Relaxed crystal structures

Mg2O(OH)2 (P-3m1), relaxed in r2SCAN+D3:
{"group": "P-3m1", "cell": {"a": 3.044, "c": 7.251}, "sites": [["Mg", "2d", "1/3", "2/3", 0.1667], ["O", "1a", 0, 0, 0], ["O", "2d", "1/3", "2/3", 0.6886], ["H", "2d", "1/3", "2/3", 0.5565]]}

MgTiO2(OH)2 (P21/c), relaxed in r2SCAN+D3:
{"group": "P2_1/c", "cell": {"a": 5.835, "b": 4.397, "c": 5.666, "beta": 116.67}, "sites": [["Mg", "2a", 0, 0, 0], ["Ti", "2d", 0.5, 0, 0.5], ["O", "4e", 0.8151, 0.2425, 0.1698], ["O", "4e", 0.6559, 0.761, 0.3187], ["H", "4e", 0.7546, 0.0563, 0.2288]]}

MgAl2O3(OH)2 (C2/m), relaxed in r2SCAN+D3:
{"group": "C2/m", "cell": {"a": 9.286, "b": 2.845, "c": 7.007, "beta": 119.03}, "sites": [["Mg", "2c", 0, 0, 0.5], ["Al", "4i", 0.6041, 0, 0.9146], ["O", "2a", 0, 0, 0], ["O", "4i", 0.1927, 0, 0.8254], ["O", "4i", 0.4203, 0, 0.626], ["H", "4i", 0.3213, 0, 0.6386]]}

MgVO2(OH)2 (P21/c), relaxed in r2SCAN+D3:
{"group": "P2_1/c", "cell": {"a": 5.853, "b": 4.387, "c": 5.611, "beta": 117.58}, "sites": [["Mg", "2a", 0, 0, 0], ["V", "2d", 0.5, 0, 0.5], ["O", "4e", 0.8153, 0.2427, 0.1676], ["O", "4e", 0.6471, 0.7485, 0.3022], ["H", "4e", 0.7517, 0.0585, 0.2224]]}

MgHAsO4 (P21/c), relaxed in r2SCAN+D3:
{"group": "P2_1/c", "cell": {"a": 5.086, "b": 4.712, "c": 5.112, "beta": 108.44}, "sites": [["Mg", "2a", 0, 0, 0], ["As", "2d", 0.5, 0, 0.5], ["O", "4e", 0.8524, 0.37, 0.1005], ["O", "4e", 0.3851, 0.3091, 0.6642], ["H", "2c", 0, 0.5, 0]]}

MgHAsO4 (P2/c), relaxed in r2SCAN+D3:
{"group": "P2/c", "cell": {"a": 4.467, "b": 5.465, "c": 4.822, "beta": 88.91}, "sites": [["Mg", "2f", 0.5, 0.6627, 0.25], ["As", "2e", 0, 0.1381, 0.25], ["O", "4g", 0.2252, 0.9005, 0.0578], ["O", "4g", 0.2162, 0.3817, 0.0851], ["H", "2c", 0, 0.5, 0]]}

MgVO2(OH)2 (P21212), relaxed in r2SCAN+D3:
{"group": "P2_12_12", "cell": {"a": 4.972, "b": 4.406, "c": 5.855}, "sites": [["V", "2a", 0, 0, 0.897], ["Mg", "2b", 0, 0.5, 0.3797], ["O", "4c", 0.1946, 0.2552, 0.1159], ["O", "4c", 0.333, 0.7547, 0.3527], ["H", "4c", 0.2794, 0.9392, 0.2682]]}

Mg2V2O5(OH)3 (P1), relaxed in r2SCAN+D3:
{"group": "P1", "cell": {"a": 5.763, "b": 4.474, "c": 5.659, "alpha": 92.72, "beta": 117.34, "gamma": 87.92}, "sites": [["Mg", "1a", 0, 0, 0], ["Mg", "1a", 0.0045, 0.4954, 0.4965], ["V", "1a", 0.5152, -0.0257, 0.5236], ["V", "1a", 0.5043, 0.4452, 0.0349], ["O", "1a", 0.8023, 0.2768, 0.1376], ["O", "1a", 0.18, 0.7594, 0.332], ["O", "1a", 0.1901, 0.7394, 0.8363], ["O", "1a", 0.8192, 0.2423, 0.6554], ["O", "1a", 0.6326, 0.7327, 0.2956], ["O", "1a", 0.3419, 0.2507, 0.1703], ["O", "1a", 0.3551, 0.2535, 0.686], ["O", "1a", 0.6573, 0.7578, 0.7906], ["H", "1a", 0.2364, 0.5796, 0.2637], ["H", "1a", 0.2619, 0.9084, 0.7888], ["H", "1a", 0.7532, 0.4204, 0.7161]]}

MgVO2(OH)2 (P21/c), relaxed in r2SCAN+D3:
{"group": "P2_1/c", "cell": {"a": 5.182, "b": 4.91, "c": 5.231, "beta": 110.58}, "sites": [["Mg", "2a", 0, 0, 0], ["V", "2d", 0.5, 0, 0.5], ["O", "4e", 0.8609, 0.3739, 0.0985], ["O", "4e", 0.3991, 0.3513, 0.6224], ["H", "2c", 0, 0.5, 0], ["H", "2b", 0.5, 0.5, 0.5]]}

MgVO2(OH)2 (P2/c), relaxed in r2SCAN+D3:
{"group": "P2/c", "cell": {"a": 4.295, "b": 5.819, "c": 5.012, "beta": 91.15}, "sites": [["Mg", "2f", 0.5, 0.6378, 0.25], ["V", "2e", 0, 0.1531, 0.25], ["O", "4g", 0.2603, 0.9048, 0.0516], ["O", "4g", 0.2184, 0.3826, 0.0725], ["H", "2c", 0, 0.5, 0], ["H", "2d", 0.5, 0, 0]]}

MgVO2(OH)2 (Cc), relaxed in r2SCAN+D3:
{"group": "Cc", "cell": {"a": 5.971, "b": 9.875, "c": 5.274, "beta": 123.83}, "sites": [["Mg", "4a", 0, 0.1259, 0], ["V", "4a", 0.0037, 0.37, 0.5326], ["O", "4a", 0.1131, 0.302, 0.2494], ["O", "4a", 0.146, 0.2116, 0.7582], ["O", "4a", 0.3777, 0.4464, 0.7676], ["O", "4a", 0.3977, 0.0409, 0.2362], ["H", "4a", 0.0268, 0.3624, 0.0727], ["H", "4a", 0.4779, 0.3882, 0.9513]]}
